Crystal record: BaPbCu2Te4 (Imma)

This crystal was derived from BaCuTe2 (P4/nmm; itself a constructed crystal) by replacing 50% of the Ba by Pb in an ordered pattern.

Structure relaxed by r2SCAN in our DFT code. Also run on that structure: the hybrid HSE06 (our DFT code). Relaxed separately: PBEsol (our DFT code) and the machine-learned potential MACE-MPA-0.

Computing times, on virtual CPUs of a shared AMD EPYC server
Method | k-points | One run
r2SCAN (our DFT code) | 5×5×5 | 2.3 min on 2 CPUs
r2SCAN (GPAW) | 5×5×5 | not given
PBEsol (our DFT code) | 5×5×5 | 92 s on 2 CPUs
r2SCAN+SOC (our DFT code) | 5×5×5 | 2.4 min on 8 CPUs
OFR2 (VASP) | 5×5×5 | not given
HSE06 (our DFT code) | 5×5×5 | 74 s on 16 CPUs
MACE-MPA-0 | n/a | under 1 s on 1 CPU
One run is the wall time to compute the 16-atom cell from scratch, at fixed geometry with those k-points, plus any analysis of its bands, orbitals and charges, which differs between methods.

A machine-learned potential finds that this structure, once disturbed, distorts and gains at least 8 meV per atom. HSE06 tends to make a metal's bands too wide and its moments too large, so a GGA is often nearer to measurement. The density of states is a broadened average over interpolated bands, and can be 20% or more from the value at the Fermi level itself.

Orthorhombic, Imma (No. 74), with a = 6.836 Å, b = 6.846 Å, c = 20.728 Å
Cu 4e (0, 1/4, 0.6990), 4e (0, 1/4, 0.1913)
Te 8g (1/4, 0.002, 1/4), 4e (0, 1/4, 0.5714), 4e (0, 1/4, 0.0680)
Pb 4e (0, 1/4, 0.4261)
Ba 4e (0, 3/4, 0.1071)

Property | Method and value
Formation energy (eV/atom) | r2SCAN gives −0.639, PBEsol gives −0.519, MACE-MPA-0 gives −0.558
Volume per atom (Å³) | r2SCAN gives 30.31, PBEsol gives 28.75, MACE-MPA-0 gives 31.06
Density of states within 0.4 eV of E_F (states/eV per atom) | r2SCAN gives 0.21, HSE06 gives 0.16, PBEsol gives 0.21

It has no band gap in r2SCAN, and the states at the Fermi level are mainly Te p and Cu d. It has none in HSE06 either.

At 0 K, MACE-MPA-0 finds it unstable, with imaginary vibration at the zone centre (down to 61i cm⁻¹).